Relaxed structures from a DFT study of O3 adsorbed on fluorinated rutile TiO2(110), with 5.2 terminal F and 5.2 bridging F per nm²

They can include metastable forms and reference structures, such as a clean host or a free molecule. Learned potentials proposed many of the starting structures, and made any amorphous part.

A slab (F12H12O75Ti36), relaxed in r2SCAN+rVV10 with the first 54 atoms held:
135
Lattice="10.9719 0 0 3.3121 10.4601 0 0 0 28" pbc="T T F"
H 0.694 0.504 5
H 3.074 2.247 5
H 5.455 3.991 5
H 7.835 5.734 5
H 10.216 7.477 5
H 12.597 9.221 5
H 6.2 1.511 5.433
O 2.484 1.582 5.391
O 4.865 3.325 5.391
H 8.581 3.255 5.433
H 10.962 4.998 5.433
O 7.245 5.068 5.391
H 2.371 6.741 5.433
O 9.626 6.812 5.391
H 4.751 8.485 5.433
O 12.007 8.555 5.391
H 7.132 10.228 5.433
O 3.415 10.299 5.391
O 6.676 0.872 6.001
O 9.057 2.615 6.001
O 11.438 4.358 6.001
O 2.846 6.102 6.001
O 5.227 7.845 6.001
O 7.608 9.588 6.001
Ti 0 0 7.27
Ti 5.486 0 7.27
O 9.032 0.152 7.27
O 4.321 1.591 7.27
Ti 2.381 1.743 7.27
Ti 7.867 1.743 7.27
O 11.413 1.895 7.27
O 6.701 3.335 7.27
Ti 4.761 3.487 7.27
Ti 10.247 3.487 7.27
O 2.821 3.639 7.27
O 9.082 5.078 7.27
Ti 1.656 5.23 7.27
Ti 7.142 5.23 7.27
O 5.202 5.382 7.27
O 11.463 6.821 7.27
Ti 4.037 6.973 7.27
Ti 9.523 6.973 7.27
O 7.583 7.125 7.27
O 2.871 8.565 7.27
Ti 6.417 8.717 7.27
Ti 11.903 8.717 7.27
O 9.963 8.869 7.27
O 5.252 10.308 7.27
O 6.676 0.872 8.538
O 9.057 2.615 8.538
O 11.438 4.358 8.538
O 2.846 6.102 8.538
O 5.227 7.845 8.538
O 7.608 9.588 8.538
O 2.405 1.733 9.28
O 4.787 3.477 9.28
O 7.168 5.22 9.28
O 9.548 6.964 9.28
O 11.927 8.705 9.281
O 3.338 10.45 9.279
O 8.619 0.722 10.526
Ti 6.681 0.85 10.499
O 4.761 0.998 10.545
O 11 2.465 10.528
Ti 9.059 2.596 10.498
O 7.141 2.741 10.546
O 2.409 4.209 10.527
Ti 11.443 4.335 10.498
O 9.522 4.484 10.545
O 4.79 5.953 10.526
Ti 2.849 6.083 10.498
O 11.903 6.228 10.546
O 7.171 7.696 10.528
Ti 5.232 7.823 10.499
O 3.312 7.971 10.545
O 9.551 9.438 10.528
Ti 7.611 9.569 10.501
O 5.692 9.714 10.545
Ti 1.16 0.825 10.566
Ti 3.542 2.569 10.576
Ti 5.921 4.313 10.57
Ti 8.301 6.054 10.576
Ti 10.686 7.8 10.564
Ti 13.064 9.543 10.582
O 2.394 1.738 11.82
O 4.774 3.484 11.82
O 7.152 5.229 11.821
O 9.538 6.967 11.822
O 11.913 8.716 11.822
O 3.322 10.456 11.82
O 6.697 0.852 12.521
O 9.077 2.592 12.519
O 11.458 4.339 12.519
O 2.872 6.083 12.52
O 5.248 7.825 12.521
O 7.63 9.568 12.521
Ti 5.45 0.056 13.718
Ti 7.834 1.795 13.71
Ti 10.211 3.542 13.71
Ti 12.594 5.286 13.708
Ti 4.005 7.026 13.712
Ti 6.383 8.773 13.715
O 9.028 0.164 13.812
O 4.361 1.556 13.762
O 11.411 1.908 13.808
O 6.74 3.296 13.769
O 2.82 3.652 13.808
O 9.113 5.03 13.752
O 5.202 5.396 13.813
O 11.509 6.785 13.752
O 7.587 7.142 13.821
O 2.908 8.524 13.77
O 9.957 8.878 13.822
O 5.284 10.267 13.761
Ti 10.948 0.042 13.902
Ti 2.354 1.788 13.896
Ti 4.737 3.528 13.903
Ti 7.118 5.269 13.908
Ti 9.497 7.017 13.886
Ti 11.88 8.757 13.908
F 6.688 0.867 15.02
F 9.07 2.609 15.018
F 11.446 4.356 15.016
F 2.857 6.094 15.018
F 5.238 7.84 15.02
F 7.593 9.615 15.009
F 2.439 1.676 15.648
F 9.63 6.839 15.635
F 4.813 3.426 15.654
F 7.203 5.17 15.658
F 11.956 8.648 15.658
F 3.365 10.402 15.654
O 9.358 9.108 17.246
O 7.62 7.827 17.288
O 8.616 8.314 17.88

A slab (F12H12O75Ti36), relaxed in r2SCAN+rVV10 with the first 54 atoms held:
135
Lattice="10.9719 0 0 3.3121 10.4601 0 0 0 28" pbc="T T F"
H 0.694 0.504 5
H 3.074 2.247 5
H 5.455 3.991 5
H 7.835 5.734 5
H 10.216 7.477 5
H 12.597 9.221 5
H 6.2 1.511 5.433
O 2.484 1.582 5.391
O 4.865 3.325 5.391
H 8.581 3.255 5.433
H 10.962 4.998 5.433
O 7.245 5.068 5.391
H 2.371 6.741 5.433
O 9.626 6.812 5.391
H 4.751 8.485 5.433
O 12.007 8.555 5.391
H 7.132 10.228 5.433
O 3.415 10.299 5.391
O 6.676 0.872 6.001
O 9.057 2.615 6.001
O 11.438 4.358 6.001
O 2.846 6.102 6.001
O 5.227 7.845 6.001
O 7.608 9.588 6.001
Ti 0 0 7.27
Ti 5.486 0 7.27
O 9.032 0.152 7.27
O 4.321 1.591 7.27
Ti 2.381 1.743 7.27
Ti 7.867 1.743 7.27
O 11.413 1.895 7.27
O 6.701 3.335 7.27
Ti 4.761 3.487 7.27
Ti 10.247 3.487 7.27
O 2.821 3.639 7.27
O 9.082 5.078 7.27
Ti 1.656 5.23 7.27
Ti 7.142 5.23 7.27
O 5.202 5.382 7.27
O 11.463 6.821 7.27
Ti 4.037 6.973 7.27
Ti 9.523 6.973 7.27
O 7.583 7.125 7.27
O 2.871 8.565 7.27
Ti 6.417 8.717 7.27
Ti 11.903 8.717 7.27
O 9.963 8.869 7.27
O 5.252 10.308 7.27
O 6.676 0.872 8.538
O 9.057 2.615 8.538
O 11.438 4.358 8.538
O 2.846 6.102 8.538
O 5.227 7.845 8.538
O 7.608 9.588 8.538
O 2.406 1.734 9.28
O 4.786 3.475 9.281
O 7.168 5.22 9.279
O 9.548 6.963 9.28
O 11.929 8.707 9.28
O 3.339 10.45 9.28
O 8.62 0.723 10.526
Ti 6.681 0.85 10.498
O 4.761 0.998 10.546
O 11.001 2.465 10.528
Ti 9.059 2.596 10.499
O 7.141 2.741 10.546
O 2.409 4.208 10.528
Ti 11.442 4.336 10.501
O 9.522 4.484 10.546
O 4.789 5.952 10.526
Ti 2.849 6.082 10.499
O 11.903 6.228 10.546
O 7.17 7.696 10.528
Ti 5.23 7.824 10.499
O 3.311 7.971 10.546
O 9.551 9.439 10.527
Ti 7.611 9.568 10.498
O 5.692 9.714 10.546
Ti 1.157 0.823 10.573
Ti 3.543 2.569 10.567
Ti 5.92 4.313 10.578
Ti 8.301 6.055 10.569
Ti 10.682 7.798 10.572
Ti 13.062 9.542 10.574
O 0.01 -0.001 11.821
O 2.396 1.737 11.823
O 4.771 3.486 11.822
O 7.152 5.226 11.82
O 9.536 6.968 11.82
O 11.916 8.714 11.821
O 6.702 0.852 12.519
O 9.078 2.595 12.521
O 11.46 4.337 12.521
O 2.868 6.082 12.521
O 5.247 7.821 12.519
O 7.629 9.569 12.519
Ti 5.451 0.056 13.709
Ti 7.835 1.796 13.711
Ti 10.213 3.543 13.717
Ti 12.592 5.286 13.716
Ti 4.004 7.024 13.711
Ti 6.381 8.772 13.709
O 9.033 0.166 13.813
O 4.368 1.555 13.751
O 11.417 1.912 13.823
O 6.738 3.294 13.769
O 2.815 3.647 13.823
O 9.114 5.037 13.761
O 5.199 5.393 13.813
O 11.503 6.786 13.761
O 7.581 7.138 13.808
O 2.91 8.526 13.769
O 9.962 8.881 13.809
O 5.283 10.26 13.751
Ti 10.949 0.039 13.908
Ti 2.355 1.787 13.886
Ti 4.739 3.527 13.908
Ti 7.118 5.272 13.903
Ti 9.496 7.018 13.896
Ti 11.879 8.758 13.903
F 6.688 0.864 15.018
F 9.067 2.61 15.02
F 11.424 4.386 15.01
F 2.857 6.097 15.02
F 5.24 7.839 15.018
F 7.616 9.586 15.015
F 2.491 1.605 15.635
F 9.581 6.905 15.648
F 4.814 3.417 15.658
F 7.196 5.171 15.654
F 11.955 8.656 15.654
F 3.374 10.397 15.658
O 11.418 2.57 17.264
O 2.189 3.847 17.263
O 1.434 3.05 17.877

A slab (F12H12O75Ti36), relaxed in r2SCAN+rVV10 with the first 54 atoms held:
135
Lattice="10.9719 0 0 3.3121 10.4601 0 0 0 28" pbc="T T F"
H 0.694 0.504 5
H 3.074 2.247 5
H 5.455 3.991 5
H 7.835 5.734 5
H 10.216 7.477 5
H 12.597 9.221 5
H 6.2 1.511 5.433
O 2.484 1.582 5.391
O 4.865 3.325 5.391
H 8.581 3.255 5.433
H 10.962 4.998 5.433
O 7.245 5.068 5.391
H 2.371 6.741 5.433
O 9.626 6.812 5.391
H 4.751 8.485 5.433
O 12.007 8.555 5.391
H 7.132 10.228 5.433
O 3.415 10.299 5.391
O 6.676 0.872 6.001
O 9.057 2.615 6.001
O 11.438 4.358 6.001
O 2.846 6.102 6.001
O 5.227 7.845 6.001
O 7.608 9.588 6.001
Ti 0 0 7.27
Ti 5.486 0 7.27
O 9.032 0.152 7.27
O 4.321 1.591 7.27
Ti 2.381 1.743 7.27
Ti 7.867 1.743 7.27
O 11.413 1.895 7.27
O 6.701 3.335 7.27
Ti 4.761 3.487 7.27
Ti 10.247 3.487 7.27
O 2.821 3.639 7.27
O 9.082 5.078 7.27
Ti 1.656 5.23 7.27
Ti 7.142 5.23 7.27
O 5.202 5.382 7.27
O 11.463 6.821 7.27
Ti 4.037 6.973 7.27
Ti 9.523 6.973 7.27
O 7.583 7.125 7.27
O 2.871 8.565 7.27
Ti 6.417 8.717 7.27
Ti 11.903 8.717 7.27
O 9.963 8.869 7.27
O 5.252 10.308 7.27
O 6.676 0.872 8.538
O 9.057 2.615 8.538
O 11.438 4.358 8.538
O 2.846 6.102 8.538
O 5.227 7.845 8.538
O 7.608 9.588 8.538
O 2.406 1.734 9.28
O 4.787 3.478 9.28
O 7.167 5.22 9.28
O 9.547 6.964 9.28
O 11.928 8.708 9.28
O 3.337 10.451 9.28
O 8.619 0.723 10.529
Ti 6.677 0.853 10.499
O 4.76 0.998 10.544
O 11 2.466 10.528
Ti 9.061 2.594 10.499
O 7.141 2.742 10.544
O 2.409 4.21 10.529
Ti 11.441 4.338 10.498
O 9.522 4.485 10.544
O 4.789 5.953 10.528
Ti 2.848 6.083 10.5
O 11.902 6.228 10.545
O 7.17 7.696 10.529
Ti 5.229 7.824 10.5
O 3.311 7.972 10.543
O 9.551 9.44 10.528
Ti 7.611 9.567 10.498
O 5.692 9.715 10.545
Ti 1.158 0.824 10.575
Ti 3.536 2.568 10.572
Ti 5.92 4.312 10.569
Ti 8.302 6.056 10.573
Ti 10.681 7.8 10.574
Ti 13.061 9.543 10.572
O 2.392 1.741 11.821
O 4.775 3.483 11.822
O 7.154 5.227 11.822
O 9.534 6.97 11.82
O 11.916 8.712 11.82
O 3.325 10.456 11.821
O 6.694 0.854 12.52
O 9.078 2.599 12.52
O 11.457 4.341 12.52
O 2.868 6.087 12.522
O 5.243 7.826 12.522
O 7.628 9.571 12.519
Ti 5.451 0.055 13.712
Ti 7.831 1.8 13.709
Ti 10.214 3.542 13.713
Ti 12.593 5.287 13.709
Ti 4.001 7.03 13.725
Ti 6.381 8.772 13.708
O 9.029 0.166 13.807
O 4.355 1.55 13.764
O 11.41 1.911 13.809
O 6.74 3.297 13.759
O 2.821 3.654 13.812
O 9.12 5.041 13.767
O 5.198 5.396 13.819
O 11.496 6.783 13.766
O 7.578 7.139 13.808
O 2.908 8.527 13.771
O 9.96 8.883 13.808
O 5.288 10.271 13.766
Ti 10.945 0.044 13.903
Ti 2.355 1.785 13.906
Ti 4.734 3.529 13.893
Ti 7.116 5.274 13.896
Ti 9.497 7.016 13.904
Ti 11.877 8.761 13.902
F 6.687 0.868 15.018
F 9.066 2.61 15.018
F 11.449 4.353 15.017
F 2.844 6.102 15.017
F 5.24 7.85 15.018
F 7.618 9.582 15.017
F 4.836 3.401 15.647
F 7.203 5.157 15.65
F 2.433 1.684 15.655
F 9.57 6.918 15.655
F 11.952 8.659 15.653
F 3.363 10.404 15.653
O 4.559 5.785 17.205
O 5.416 5.154 17.881
O 5.036 4.14 18.509

A slab (F12H12O75Ti36), relaxed in r2SCAN+rVV10 with the first 54 atoms held:
135
Lattice="10.9719 0 0 3.3121 10.4601 0 0 0 28" pbc="T T F"
H 0.694 0.504 5
H 3.074 2.247 5
H 5.455 3.991 5
H 7.835 5.734 5
H 10.216 7.477 5
H 12.597 9.221 5
H 6.2 1.511 5.433
O 2.484 1.582 5.391
O 4.865 3.325 5.391
H 8.581 3.255 5.433
H 10.962 4.998 5.433
O 7.245 5.068 5.391
H 2.371 6.741 5.433
O 9.626 6.812 5.391
H 4.751 8.485 5.433
O 12.007 8.555 5.391
H 7.132 10.228 5.433
O 3.415 10.299 5.391
O 6.676 0.872 6.001
O 9.057 2.615 6.001
O 11.438 4.358 6.001
O 2.846 6.102 6.001
O 5.227 7.845 6.001
O 7.608 9.588 6.001
Ti 0 0 7.27
Ti 5.486 0 7.27
O 9.032 0.152 7.27
O 4.321 1.591 7.27
Ti 2.381 1.743 7.27
Ti 7.867 1.743 7.27
O 11.413 1.895 7.27
O 6.701 3.335 7.27
Ti 4.761 3.487 7.27
Ti 10.247 3.487 7.27
O 2.821 3.639 7.27
O 9.082 5.078 7.27
Ti 1.656 5.23 7.27
Ti 7.142 5.23 7.27
O 5.202 5.382 7.27
O 11.463 6.821 7.27
Ti 4.037 6.973 7.27
Ti 9.523 6.973 7.27
O 7.583 7.125 7.27
O 2.871 8.565 7.27
Ti 6.417 8.717 7.27
Ti 11.903 8.717 7.27
O 9.963 8.869 7.27
O 5.252 10.308 7.27
O 6.676 0.872 8.538
O 9.057 2.615 8.538
O 11.438 4.358 8.538
O 2.846 6.102 8.538
O 5.227 7.845 8.538
O 7.608 9.588 8.538
O 2.405 1.736 9.28
O 4.786 3.478 9.28
O 7.166 5.221 9.28
O 9.548 6.965 9.28
O 11.927 8.708 9.28
O 3.336 10.452 9.28
O 8.619 0.724 10.534
Ti 6.677 0.851 10.494
O 4.759 0.998 10.541
O 10.999 2.467 10.528
Ti 9.06 2.598 10.502
O 7.141 2.742 10.547
O 2.408 4.21 10.534
Ti 11.437 4.337 10.502
O 9.521 4.486 10.539
O 4.79 5.954 10.528
Ti 2.849 6.082 10.494
O 11.902 6.228 10.547
O 7.17 7.697 10.53
Ti 5.228 7.826 10.499
O 3.311 7.973 10.541
O 9.55 9.439 10.528
Ti 7.61 9.569 10.499
O 5.692 9.716 10.543
Ti 1.158 0.825 10.574
Ti 3.537 2.568 10.574
Ti 5.92 4.312 10.57
Ti 8.299 6.057 10.576
Ti 10.68 7.797 10.572
Ti 13.061 9.543 10.572
O 2.392 1.738 11.822
O 4.774 3.482 11.819
O 7.157 5.226 11.823
O 9.534 6.967 11.822
O 11.917 8.712 11.82
O 3.327 10.456 11.822
O 6.682 0.852 12.514
O 9.086 2.615 12.526
O 11.438 4.337 12.525
O 2.873 6.097 12.514
O 5.243 7.833 12.522
O 7.623 9.576 12.522
Ti 5.449 0.058 13.721
Ti 7.829 1.801 13.682
Ti 12.593 5.289 13.682
Ti 4.001 7.033 13.722
Ti 6.382 8.774 13.707
O 9.027 0.168 13.793
O 4.354 1.554 13.774
O 11.407 1.915 13.819
O 6.734 3.3 13.761
Ti 10.213 3.543 13.759
O 2.818 3.656 13.793
O 9.119 5.039 13.793
O 5.198 5.401 13.806
O 11.497 6.788 13.761
O 7.58 7.141 13.808
O 2.908 8.53 13.774
O 9.957 8.886 13.806
O 5.286 10.274 13.776
Ti 10.944 0.047 13.904
Ti 2.355 1.791 13.906
Ti 4.735 3.535 13.896
Ti 7.115 5.274 13.905
Ti 9.498 7.02 13.906
Ti 11.875 8.764 13.897
F 6.691 0.871 15.011
F 9.039 2.585 15.016
F 11.482 4.375 15.015
F 2.853 6.094 15.012
F 5.24 7.841 15.022
F 7.617 9.582 15.022
F 4.806 3.436 15.649
F 11.949 8.669 15.65
F 2.431 1.702 15.658
F 7.178 5.176 15.658
F 9.574 6.932 15.658
F 3.348 10.408 15.656
O 10.917 2.586 17.191
O 9.637 4.326 17.195
O 10.273 3.452 17.839
